Relaxed structures from a DFT study of interstitial H in amorphous InGaZnO4 (cooled at 270 K/ps)

They can include metastable forms and reference structures, such as a clean host or a free molecule. Learned potentials proposed many of the starting structures, and made any amorphous part.

A periodic cell (Ga24HIn24O96Zn24, charge +1), relaxed in HSE06:
169
Lattice="12.9558 0 0 0 12.9558 0 0 0 12.9558" pbc="T T T"
O 4.441 4.391 0.148
Ga 10.144 5.089 0.39
O 9.314 6.715 0.427
Zn 4.608 11.936 0.366
O 10.589 1.403 0.601
Zn 4.436 2.183 0.643
Ga 1.959 10.772 0.843
Ga 5.124 5.968 0.974
O 6.026 10.596 0.952
O 7.921 12.839 1.02
O 2.552 1.495 1.218
O 11.689 4.552 1.222
Zn 12.373 0.101 1.255
O 9.28 3.763 1.316
Zn 7.462 4.212 1.321
In 0.397 5.777 1.414
O 3.633 6.979 1.385
O 9.791 9.731 1.354
O 1.723 4.199 1.471
O 12.172 7.692 1.451
O 0.483 11.402 1.635
O 4.934 0.347 1.679
O 6.231 2.598 1.744
Ga 10.889 2.834 1.836
Zn 9.906 7.851 1.801
In 11.787 10.232 1.974
O 3.28 10.321 2.024
Zn 9.083 11.496 2.016
Ga 6.66 0.783 2.132
O 12.577 1.88 2.055
Ga 1.3 2.545 2.111
O 6.148 5.273 2.378
O 10.879 12.13 2.39
Zn 3.764 8.419 2.645
Ga 6.13 10.273 2.807
Zn 3.371 0.703 2.941
O 5.706 8.518 2.936
O 7.832 10.777 3.283
Ga 5.614 3.458 3.362
O 0.964 6.299 3.357
O 10.243 7.097 3.477
O 10.359 2.396 3.566
Zn 10.848 0.541 3.701
O 3.925 4.026 3.659
Zn 6.161 6.805 3.731
O 7.27 0.632 3.842
Zn 2.721 5.588 3.833
In 12.272 7.446 3.781
O 12.392 9.498 3.794
Ga 3.268 10.84 3.841
O 1.73 2.093 3.863
O 5.062 11.356 3.9
O 2.343 12.365 4.079
O 4.617 1.685 4.275
O 7.158 3.423 4.402
O 3.054 9.118 4.421
O 4.371 6.587 4.665
Ga 3.106 2.813 4.914
Ga 8.376 11.211 4.949
Ga 8.084 1.851 4.999
O 7.549 6.586 4.99
O 9.488 12.73 5.099
In 5.562 0.009 5.229
Zn 11.157 3.077 5.163
In 9.32 7.64 5.253
In 1.155 0.54 5.366
O 12.028 0.829 5.395
O 9.33 9.743 5.521
O 2.373 4.514 5.601
Ga 4.053 8.174 5.632
In 8.134 4.713 5.702
Zn 12.35 9.635 5.676
O 11.527 7.717 5.836
O 9.355 2.811 6.033
O 12.173 4.322 6.167
O 7.079 11.604 6.187
O 2.55 1.705 6.344
O 6.899 1.397 6.448
Zn 4.001 5.494 6.352
O 9.758 5.825 6.415
O 5.394 9.188 6.369
Ga 10.832 12.759 6.378
Ga 0.973 4.536 6.804
O 11.443 11.092 6.795
O 4.315 12.341 6.79
Ga 11.561 6.11 6.86
O 0.846 9.493 6.948
O 3.239 7.194 6.963
O 0.383 6.216 7.391
O 8.459 8.116 7.501
Ga 6.646 8.473 7.542
In 9.802 9.809 7.548
O 0.982 12.592 7.463
O 4.852 4.38 7.638
O 7.415 4.554 7.612
In 7.756 12.75 7.721
O 9.832 0.499 7.824
Zn 10.302 2.446 7.934
In 1.568 7.864 7.885
In 4.741 10.68 7.896
In 3.019 0.543 8.048
In 6.231 2.654 8.007
O 1.74 3.727 8.233
Zn 8.808 6.182 8.218
O 5.737 7.092 8.288
In 0.03 10.682 8.387
O 12.162 2.123 8.613
Ga 0.09 0.567 8.814
O 10.727 6.411 8.795
O 11.349 9.287 8.783
O 3.388 9.374 8.816
O 6.416 9.808 8.825
O 4.343 1.988 8.887
Ga 6.237 5.39 8.887
O 8.847 11.158 8.885
O 6.934 0.894 9.197
O 9.706 3.752 9.157
In 3.546 3.97 9.223
O 3.964 12.06 9.503
In 4.178 7.596 9.642
O 11.974 12.2 9.592
O 2.078 7.133 9.75
O 1.628 1.039 9.763
In 0.708 3.07 9.923
O 6.411 3.596 9.924
Ga 10.882 4.919 9.941
O 7.786 6.012 9.886
Ga 10.936 7.932 9.901
In 9.969 12.625 9.898
O 4.722 5.592 10.14
Zn 7.877 9.791 10.055
O 12.64 4.823 10.158
O 1.013 10.482 10.2
In 5.202 0.662 10.409
In 3.01 10.481 10.645
Ga 0.956 6.048 10.71
In 8.348 3.589 10.768
O 2.233 4.45 10.807
O 9.38 8.397 10.798
O 12.346 7.34 10.883
O 10.152 1.395 10.972
Zn 12.716 11.339 11.388
Zn 5.548 4.458 11.529
O 9.98 4.829 11.53
O 4.163 8.79 11.495
O 3.963 1.678 11.782
In 7.974 6.706 11.811
O 9.067 11.995 11.829
O 5.845 12.267 11.807
O 0.568 2.549 11.931
Zn 11.845 1.643 11.971
O 7.752 1.916 12.025
O 7.549 9.784 11.953
In 1.975 0.916 12.059
O 0.04 0.004 12.329
Zn 9.693 9.745 12.307
O 7.312 4.67 12.357
O 11.656 10.082 12.426
O 1.326 6.452 12.545
In 12.831 8.37 12.538
O 2.839 11.785 12.454
Ga 9.175 0.81 12.567
Ga 7.292 11.533 12.583
Zn 2.503 4.321 12.682
Zn 2.92 7.776 12.72
Zn 5.817 9.002 12.699
H 7.25 2.284 12.759
O 6.15 7.112 12.835
O 1.682 9.262 12.811

A periodic cell (Ga24HIn24O96Zn24, charge +1), relaxed in r2SCAN:
169
Lattice="12.9558 0 0 0 12.9558 0 0 0 12.9558" pbc="T T T"
O 4.47 4.43 0.194
Zn 4.612 11.948 0.335
O 10.616 1.454 0.456
Ga 10.091 5.222 0.476
O 9.335 6.879 0.45
Zn 4.442 2.203 0.673
Zn 7.606 3.463 0.731
Ga 1.953 10.777 0.835
Ga 5.204 6.057 0.921
O 6.023 10.636 0.947
O 7.904 12.892 1.039
O 11.729 4.644 1.114
Zn 12.382 0.091 1.226
O 2.569 1.495 1.264
O 3.645 7.011 1.315
O 9.347 3.821 1.424
In 0.441 5.844 1.433
O 9.74 9.775 1.398
O 1.731 4.227 1.502
O 12.214 7.785 1.506
Ga 11.052 2.896 1.606
O 0.465 11.395 1.621
O 4.904 0.332 1.667
O 6.18 2.627 1.775
O 12.627 1.889 1.93
Zn 9.792 7.929 1.933
In 11.768 10.22 1.965
O 3.244 10.295 2.028
Zn 9.058 11.566 2.017
Ga 6.605 0.798 2.126
Ga 1.337 2.567 2.155
O 6.122 5.467 2.393
O 10.875 12.186 2.357
Zn 3.727 8.389 2.633
Ga 6.09 10.299 2.801
Zn 3.349 0.627 2.944
O 5.67 8.549 2.916
Ga 5.609 3.846 3.146
O 7.792 10.827 3.28
O 10.627 2.481 3.447
O 0.989 6.32 3.395
O 10.242 7.062 3.505
H 9.753 2.854 3.642
O 3.847 3.939 3.551
Zn 10.803 0.514 3.737
O 7.206 0.636 3.84
Zn 2.719 5.533 3.833
Zn 6.156 6.895 3.756
In 12.284 7.466 3.814
O 12.345 9.534 3.821
O 1.619 2.132 3.931
Ga 3.179 10.805 3.851
O 4.983 11.325 3.898
O 2.216 12.319 4.059
O 4.434 1.494 4.353
O 3.009 9.069 4.415
O 6.809 3.556 4.508
O 4.36 6.557 4.666
Ga 3.112 2.759 4.919
Ga 7.703 1.978 4.974
Ga 8.363 11.213 4.951
O 7.5 6.68 5.065
O 9.528 12.678 5.09
In 5.478 12.88 5.249
In 9.339 7.634 5.298
In 1.125 0.555 5.396
O 11.947 0.948 5.453
O 9.196 2.898 5.535
Zn 11.167 2.917 5.511
O 9.33 9.746 5.499
O 2.413 4.489 5.61
Ga 4.038 8.154 5.63
In 8.082 4.767 5.665
Zn 12.331 9.663 5.685
O 11.523 7.724 5.88
O 12.202 4.306 6.236
O 7.066 11.596 6.211
O 5.403 9.182 6.332
O 2.475 1.736 6.418
Zn 4.021 5.486 6.358
O 9.769 5.793 6.426
Ga 10.8 12.79 6.432
O 6.786 1.369 6.476
Ga 1.017 4.531 6.827
O 11.439 11.119 6.812
O 4.213 12.255 6.775
Ga 11.577 6.084 6.89
O 0.846 9.487 6.913
O 3.248 7.181 6.985
O 0.409 6.22 7.401
O 8.486 8.093 7.504
Ga 6.666 8.432 7.482
In 9.8 9.798 7.53
O 0.977 12.562 7.479
O 4.861 4.391 7.649
O 7.443 4.508 7.619
In 7.753 12.776 7.739
O 9.826 0.513 7.887
In 1.578 7.879 7.907
In 4.749 10.647 7.903
In 6.214 2.671 8.014
In 3.036 0.527 8.061
Zn 8.841 6.104 8.214
O 5.73 7.056 8.196
O 1.784 3.78 8.288
In 0.05 10.668 8.372
O 12.318 2.096 8.663
Zn 10.427 2.154 8.837
O 10.75 6.425 8.799
O 11.326 9.342 8.83
O 3.337 9.375 8.785
Ga 0.171 0.507 8.899
O 4.344 1.983 8.898
Ga 6.233 5.398 8.864
O 6.37 9.688 8.856
O 8.776 11.102 8.87
O 6.982 0.947 9.232
O 9.727 3.835 9.212
In 3.591 3.995 9.273
O 4.019 12.055 9.516
In 4.208 7.632 9.606
O 11.997 12.159 9.615
O 1.706 0.992 9.822
O 2.085 7.154 9.788
O 6.316 3.623 9.934
O 7.79 5.993 9.859
Ga 10.926 7.949 9.901
In 0.79 3.073 9.975
Ga 10.9 5.008 10.044
In 9.976 12.409 9.955
Zn 7.834 9.729 10.061
O 12.655 4.802 10.226
O 4.734 5.658 10.154
O 1.013 10.449 10.196
In 5.229 0.715 10.437
In 3.015 10.499 10.646
Ga 0.972 6.05 10.731
O 10.267 1.358 10.76
In 8.271 3.712 10.75
O 9.338 8.374 10.779
O 2.27 4.471 10.873
O 12.312 7.323 10.893
Zn 12.727 11.279 11.402
Zn 5.5 4.476 11.542
O 4.193 8.848 11.468
O 9.921 4.985 11.591
O 3.978 1.73 11.808
In 7.997 6.764 11.796
O 9.053 12.114 11.842
O 5.862 12.274 11.793
Zn 11.901 1.57 11.876
O 0.591 2.528 11.968
O 7.609 9.842 11.977
In 2.008 0.909 12.103
O 7.842 2.174 12.139
O 7.257 4.811 12.344
O 0.056 12.914 12.306
Zn 9.651 9.626 12.367
O 11.594 10.06 12.413
Ga 9.132 0.96 12.453
In 12.836 8.369 12.539
O 2.846 11.81 12.464
O 1.329 6.508 12.553
Ga 7.321 11.598 12.607
Zn 2.547 4.354 12.742
Zn 2.947 7.823 12.672
Zn 5.817 9.084 12.69
O 1.69 9.306 12.734
O 6.168 7.223 12.778

A periodic cell (Ga24HIn24O96Zn24, charge +1), relaxed in HSE06:
169
Lattice="12.9558 0 0 0 12.9558 0 0 0 12.9558" pbc="T T T"
O 4.47 4.452 0.183
Zn 4.613 11.956 0.334
O 10.624 1.454 0.444
Ga 10.081 5.203 0.473
O 9.318 6.852 0.462
Zn 4.44 2.18 0.672
Zn 7.608 3.451 0.714
Ga 1.947 10.766 0.832
Ga 5.209 6.074 0.908
O 6.017 10.639 0.948
O 7.895 12.887 1.043
O 11.716 4.635 1.116
Zn 12.391 0.083 1.228
O 2.566 1.487 1.26
O 3.667 7.041 1.303
O 9.347 3.804 1.42
In 0.424 5.824 1.428
O 9.774 9.775 1.408
O 1.715 4.218 1.49
O 12.206 7.763 1.504
Ga 11.048 2.886 1.607
O 0.452 11.37 1.611
O 4.906 0.337 1.672
O 6.179 2.631 1.774
O 12.629 1.887 1.92
Zn 9.811 7.916 1.917
In 11.767 10.228 2.012
O 3.23 10.303 2.036
Zn 9.061 11.57 2.015
Ga 6.604 0.8 2.129
Ga 1.338 2.559 2.146
O 6.105 5.481 2.386
O 10.882 12.184 2.363
Zn 3.747 8.408 2.634
Ga 6.096 10.315 2.801
O 5.683 8.568 2.936
Zn 3.343 0.626 2.953
Ga 5.602 3.863 3.133
O 7.797 10.837 3.286
O 10.637 2.466 3.447
O 0.967 6.303 3.383
O 10.249 7.081 3.512
O 3.846 3.932 3.557
H 9.77 2.829 3.679
Zn 10.809 0.503 3.751
O 7.201 0.663 3.843
Zn 2.708 5.524 3.838
Zn 6.16 6.9 3.758
In 12.282 7.454 3.808
O 12.361 9.512 3.832
O 1.624 2.115 3.922
Ga 3.183 10.808 3.854
O 4.984 11.335 3.899
O 2.209 12.31 4.072
O 4.426 1.479 4.373
O 3.02 9.079 4.425
O 6.78 3.592 4.515
O 4.356 6.564 4.667
Ga 3.106 2.748 4.913
Ga 7.664 2.018 4.966
O 7.523 6.678 5.049
Ga 8.371 11.205 4.957
O 9.555 12.647 5.091
In 9.346 7.632 5.298
In 5.484 12.88 5.255
In 1.13 0.547 5.401
O 11.958 0.931 5.466
O 9.182 2.928 5.476
Zn 11.169 2.913 5.494
O 9.316 9.731 5.522
O 2.405 4.477 5.611
Ga 4.04 8.156 5.633
In 8.078 4.78 5.67
Zn 12.334 9.636 5.702
O 11.529 7.705 5.87
O 12.194 4.301 6.238
O 7.084 11.631 6.205
Zn 4.007 5.484 6.35
O 2.467 1.728 6.415
O 9.764 5.803 6.432
O 5.396 9.179 6.352
Ga 10.809 12.772 6.438
O 6.788 1.397 6.48
Ga 1.007 4.523 6.824
O 11.439 11.102 6.821
O 4.24 12.266 6.796
Ga 11.572 6.079 6.889
O 0.836 9.462 6.947
O 3.248 7.183 6.981
O 0.403 6.21 7.394
O 8.474 8.101 7.519
Ga 6.658 8.45 7.508
In 9.794 9.793 7.541
O 0.982 12.553 7.476
O 7.431 4.52 7.612
O 4.857 4.402 7.653
In 7.762 12.799 7.732
O 9.83 0.512 7.88
In 1.577 7.85 7.9
In 4.741 10.648 7.91
In 6.199 2.678 8.019
In 3.041 0.533 8.055
Zn 8.835 6.128 8.22
O 1.779 3.784 8.285
O 5.736 7.085 8.252
In 0.044 10.657 8.381
O 12.336 2.085 8.673
O 10.748 6.424 8.81
O 11.312 9.336 8.836
O 3.359 9.371 8.798
O 6.387 9.74 8.841
Ga 0.19 0.497 8.896
O 4.333 1.995 8.898
Zn 10.448 2.145 8.856
Ga 6.226 5.403 8.863
O 8.792 11.117 8.861
O 6.944 0.938 9.208
O 9.735 3.821 9.232
In 3.581 4.001 9.26
O 4.01 12.056 9.514
In 4.189 7.627 9.627
O 12.005 12.156 9.605
O 1.717 0.992 9.809
O 2.072 7.15 9.782
O 6.317 3.632 9.922
O 7.788 5.978 9.869
Ga 10.919 7.948 9.915
In 9.994 12.396 9.947
In 0.795 3.076 9.968
Ga 10.9 5.007 10.047
O 4.716 5.652 10.143
Zn 7.834 9.762 10.067
O 12.651 4.795 10.233
O 1.032 10.47 10.183
In 5.213 0.702 10.422
In 3.02 10.504 10.636
In 8.261 3.744 10.736
Ga 0.964 6.048 10.736
O 10.3 1.33 10.751
O 9.327 8.364 10.789
O 2.267 4.472 10.86
O 12.308 7.322 10.904
Zn 12.738 11.269 11.401
Zn 5.502 4.496 11.534
O 4.178 8.854 11.469
O 9.918 4.998 11.588
O 3.98 1.701 11.809
In 8.006 6.755 11.798
O 9.044 12.139 11.821
O 5.859 12.289 11.791
Zn 11.926 1.552 11.885
O 0.613 2.509 11.942
O 7.618 9.876 11.981
In 2.017 0.901 12.092
O 7.879 2.193 12.112
O 7.257 4.812 12.34
O 0.082 12.902 12.311
Ga 9.162 0.978 12.408
Zn 9.65 9.635 12.37
O 11.584 10.043 12.368
O 2.845 11.791 12.463
O 1.319 6.492 12.558
In 12.809 8.362 12.553
Ga 7.318 11.627 12.603
Zn 2.552 4.376 12.736
Zn 2.922 7.832 12.677
Zn 5.825 9.092 12.682
O 1.654 9.296 12.749
O 6.182 7.229 12.761

A periodic cell (Ga24HIn24O96Zn24, charge +1), relaxed in r2SCAN:
169
Lattice="12.9558 0 0 0 12.9558 0 0 0 12.9558" pbc="T T T"
O 4.5 4.415 0.143
Ga 10.074 5.106 0.441
Zn 4.581 11.877 0.371
O 9.275 6.746 0.472
O 10.571 1.406 0.628
Zn 4.44 2.152 0.663
Zn 7.505 3.373 0.747
Ga 1.939 10.804 0.834
Ga 5.199 6.026 0.859
O 6.027 10.587 0.951
O 7.911 12.779 1.067
Zn 12.323 0.118 1.243
O 2.527 1.493 1.236
O 11.657 4.566 1.239
O 3.682 6.983 1.342
O 9.238 3.79 1.404
In 0.388 5.78 1.422
O 9.784 9.727 1.379
O 1.748 4.209 1.495
O 12.181 7.732 1.47
O 0.475 11.443 1.639
O 4.874 0.281 1.701
O 6.128 2.526 1.841
Zn 9.939 7.852 1.834
Ga 10.853 2.85 1.866
In 11.8 10.221 1.978
O 3.279 10.346 1.998
Zn 9.088 11.475 2.038
Ga 6.615 0.678 2.133
O 12.548 1.882 2.121
Ga 1.279 2.556 2.126
H 7.212 5.61 2.073
O 6.279 5.531 2.326
O 10.875 12.124 2.431
Zn 3.74 8.42 2.61
Ga 6.117 10.287 2.81
Zn 3.325 0.692 2.948
O 5.67 8.546 2.939
O 7.821 10.771 3.302
O 1.016 6.312 3.357
O 10.281 7.077 3.498
O 10.324 2.392 3.61
Ga 5.617 3.143 3.562
Zn 10.931 0.568 3.687
O 4.052 4.049 3.754
Zn 6.119 6.915 3.84
In 12.317 7.454 3.825
O 12.427 9.518 3.813
Ga 3.241 10.845 3.825
O 7.216 0.584 3.855
O 1.758 2.117 3.878
Zn 2.768 5.599 3.85
O 5.041 11.347 3.918
O 2.321 12.372 4.094
O 4.602 1.648 4.329
O 7.235 3.309 4.423
O 2.999 9.118 4.375
O 4.357 6.623 4.686
Ga 8.212 1.728 5.015
Ga 3.092 2.866 4.97
O 7.576 6.566 4.961
Ga 8.377 11.24 4.954
O 9.424 12.849 5.126
Zn 11.189 3.084 5.19
In 9.33 7.661 5.262
In 5.579 12.917 5.266
In 1.157 0.562 5.401
O 12.02 0.885 5.408
O 9.407 9.8 5.466
O 2.373 4.556 5.613
Ga 3.974 8.216 5.638
In 8.174 4.675 5.661
Zn 12.324 9.678 5.687
O 11.532 7.746 5.87
O 9.409 2.796 6.084
O 12.196 4.358 6.163
O 7.09 11.542 6.235
O 2.56 1.732 6.381
Zn 4.037 5.555 6.398
O 9.77 5.82 6.416
O 5.349 9.215 6.36
Ga 10.806 12.833 6.402
O 6.936 1.352 6.461
Ga 0.986 4.589 6.833
O 11.422 11.16 6.789
O 4.309 12.341 6.819
Ga 11.563 6.13 6.89
O 3.119 7.209 6.907
O 0.834 9.544 6.944
O 8.437 8.142 7.41
O 0.368 6.242 7.474
Ga 6.608 8.422 7.504
In 9.77 9.85 7.53
O 0.968 12.632 7.488
O 4.832 4.336 7.609
O 7.415 4.554 7.568
In 7.74 12.739 7.768
O 9.815 0.529 7.865
Zn 10.293 2.496 7.934
In 4.742 10.671 7.932
In 6.255 2.66 7.987
In 1.542 7.931 7.955
In 3.02 0.549 8.092
O 5.612 7.012 8.087
Zn 8.812 6.159 8.184
O 1.728 3.744 8.26
In 12.953 10.732 8.385
O 12.14 2.167 8.63
Ga 0.064 0.607 8.843
Ga 6.248 5.401 8.85
O 10.717 6.425 8.8
O 11.331 9.319 8.759
O 3.341 9.371 8.812
O 4.369 1.983 8.917
O 6.357 9.66 8.893
O 8.807 11.151 8.918
O 9.674 3.803 9.154
In 3.549 3.976 9.236
O 7.001 0.93 9.272
O 3.974 12.064 9.533
In 4.223 7.612 9.637
O 11.934 12.243 9.618
O 1.612 1.061 9.797
O 7.692 6.261 9.755
O 2.115 7.132 9.788
O 6.471 3.621 9.889
Ga 10.951 7.956 9.88
In 9.92 12.681 9.937
In 0.692 3.1 9.964
Ga 10.847 4.947 9.978
O 4.745 5.596 10.124
Zn 7.884 9.717 10.052
O 12.607 4.842 10.237
O 0.973 10.497 10.207
In 5.228 0.699 10.461
Ga 0.962 6.061 10.728
In 2.98 10.482 10.665
In 8.399 3.34 10.799
O 2.236 4.458 10.847
O 12.39 7.394 10.838
O 9.402 8.39 10.802
O 10.083 1.527 10.975
Zn 12.673 11.36 11.393
Zn 5.574 4.409 11.486
O 4.182 8.815 11.489
O 9.904 4.888 11.551
In 8.04 6.657 11.741
O 3.946 1.729 11.801
O 9.067 12.074 11.837
O 5.825 12.242 11.821
Zn 11.795 1.695 11.979
O 0.53 2.579 11.985
O 7.602 9.811 11.962
In 1.946 0.934 12.077
O 12.932 0.034 12.322
O 7.69 1.988 12.264
O 7.324 4.687 12.28
Zn 9.684 9.7 12.337
O 11.639 10.095 12.448
O 2.813 11.826 12.447
In 12.845 8.385 12.534
Ga 9.096 0.874 12.612
O 1.321 6.486 12.564
Ga 7.309 11.552 12.579
Zn 2.558 4.338 12.715
O 6.193 7.153 12.724
Zn 2.938 7.794 12.701
Zn 5.853 9.025 12.674
O 1.708 9.297 12.773

A periodic cell (Ga24HIn24O96Zn24, charge +1), relaxed in HSE06:
169
Lattice="12.9558 0 0 0 12.9558 0 0 0 12.9558" pbc="T T T"
O 4.499 4.449 0.139
Ga 10.068 5.102 0.441
Zn 4.583 11.887 0.37
O 9.246 6.729 0.492
O 10.588 1.398 0.615
Zn 4.443 2.122 0.665
Zn 7.511 3.38 0.755
Ga 5.209 6.056 0.836
Ga 1.934 10.79 0.832
O 6.025 10.594 0.952
O 7.908 12.79 1.064
Zn 12.333 0.112 1.242
O 2.537 1.489 1.23
O 11.657 4.571 1.224
O 3.705 7.017 1.328
O 9.256 3.773 1.393
In 0.381 5.77 1.416
O 9.818 9.739 1.386
O 1.745 4.21 1.493
O 12.17 7.71 1.464
O 0.459 11.415 1.626
O 4.883 0.283 1.709
Ga 10.877 2.845 1.845
Zn 9.949 7.851 1.819
O 6.131 2.525 1.853
H 7.237 5.71 2.009
In 11.794 10.235 2.029
O 3.265 10.348 2.008
Zn 9.094 11.492 2.033
Ga 6.622 0.678 2.14
O 12.571 1.886 2.083
Ga 1.295 2.554 2.113
O 6.318 5.595 2.28
O 10.882 12.132 2.447
Zn 3.763 8.436 2.617
Ga 6.124 10.3 2.809
Zn 3.317 0.683 2.955
O 5.684 8.566 2.971
O 0.988 6.3 3.349
O 7.824 10.796 3.303
O 10.276 7.102 3.502
O 10.376 2.412 3.593
Ga 5.612 3.1 3.587
Zn 10.923 0.578 3.707
O 4.067 4.035 3.798
Zn 2.752 5.583 3.85
Zn 6.124 6.908 3.835
In 12.304 7.442 3.817
O 12.434 9.494 3.824
Ga 3.245 10.842 3.831
O 7.207 0.606 3.869
O 1.766 2.098 3.865
O 5.04 11.354 3.917
O 2.311 12.357 4.1
O 4.597 1.624 4.343
O 3.011 9.122 4.39
O 7.219 3.316 4.451
O 4.351 6.622 4.676
Ga 8.179 1.738 5.05
Ga 3.077 2.85 4.97
O 7.58 6.561 4.969
Ga 8.38 11.235 4.961
O 9.428 12.836 5.131
Zn 11.167 3.123 5.178
In 9.326 7.652 5.263
In 5.58 12.905 5.275
In 1.157 0.539 5.403
O 12.034 0.834 5.412
O 9.378 9.781 5.489
O 2.35 4.542 5.606
Ga 3.986 8.208 5.638
In 8.155 4.681 5.683
Zn 12.33 9.65 5.702
O 11.525 7.73 5.861
O 9.402 2.796 6.077
O 12.183 4.371 6.17
O 7.1 11.565 6.235
O 2.544 1.717 6.374
Zn 4.015 5.531 6.372
O 9.757 5.824 6.425
O 5.346 9.206 6.375
Ga 10.807 12.808 6.403
O 6.92 1.355 6.48
Ga 0.97 4.592 6.831
O 11.415 11.135 6.796
O 4.312 12.335 6.824
Ga 11.554 6.134 6.896
O 3.142 7.201 6.914
O 0.827 9.52 6.973
O 8.431 8.147 7.434
O 0.366 6.247 7.459
Ga 6.607 8.449 7.53
In 9.771 9.839 7.539
O 0.977 12.613 7.485
O 4.825 4.348 7.614
O 7.395 4.541 7.574
In 7.742 12.741 7.775
O 9.815 0.517 7.859
In 1.556 7.907 7.943
In 4.729 10.668 7.93
Zn 10.297 2.479 7.955
In 6.234 2.657 8.001
In 3.02 0.547 8.082
Zn 8.808 6.186 8.193
O 5.638 7.05 8.164
O 1.723 3.755 8.252
In 12.949 10.714 8.393
O 12.159 2.152 8.62
Ga 0.081 0.595 8.832
O 10.719 6.423 8.808
O 11.319 9.31 8.771
O 3.359 9.363 8.817
O 4.349 1.99 8.911
Ga 6.24 5.399 8.855
O 6.379 9.732 8.868
O 8.829 11.162 8.91
O 6.949 0.911 9.249
O 9.681 3.783 9.18
In 3.538 3.979 9.225
O 3.963 12.062 9.524
O 11.951 12.235 9.602
In 4.199 7.603 9.655
O 1.622 1.062 9.778
O 7.713 6.19 9.779
O 2.095 7.135 9.785
In 0.695 3.098 9.947
O 6.452 3.615 9.89
Ga 10.944 7.952 9.897
In 9.948 12.665 9.928
Ga 10.847 4.946 9.984
O 4.725 5.589 10.115
Zn 7.881 9.762 10.057
O 12.607 4.834 10.226
O 0.99 10.502 10.195
In 5.205 0.684 10.444
In 2.984 10.487 10.649
Ga 0.952 6.056 10.731
In 8.371 3.408 10.797
O 2.232 4.457 10.832
O 9.387 8.379 10.809
O 12.368 7.377 10.867
O 10.133 1.488 10.955
Zn 12.688 11.35 11.388
Zn 5.568 4.431 11.484
O 4.162 8.826 11.483
O 9.903 4.909 11.553
In 8.043 6.664 11.744
O 3.95 1.7 11.802
O 9.056 12.094 11.822
O 5.822 12.262 11.821
O 0.55 2.558 11.949
Zn 11.824 1.664 11.97
O 7.607 9.848 11.963
In 1.956 0.931 12.066
O 7.742 2.026 12.246
O 0.014 0.017 12.325
O 7.315 4.702 12.289
Zn 9.68 9.717 12.335
O 11.624 10.082 12.394
O 2.813 11.802 12.448
In 12.814 8.386 12.547
Ga 9.129 0.896 12.57
O 1.321 6.462 12.566
Ga 7.308 11.586 12.576
Zn 2.564 4.375 12.709
O 6.196 7.175 12.686
Zn 2.914 7.803 12.702
Zn 5.855 9.047 12.655
O 1.669 9.28 12.796
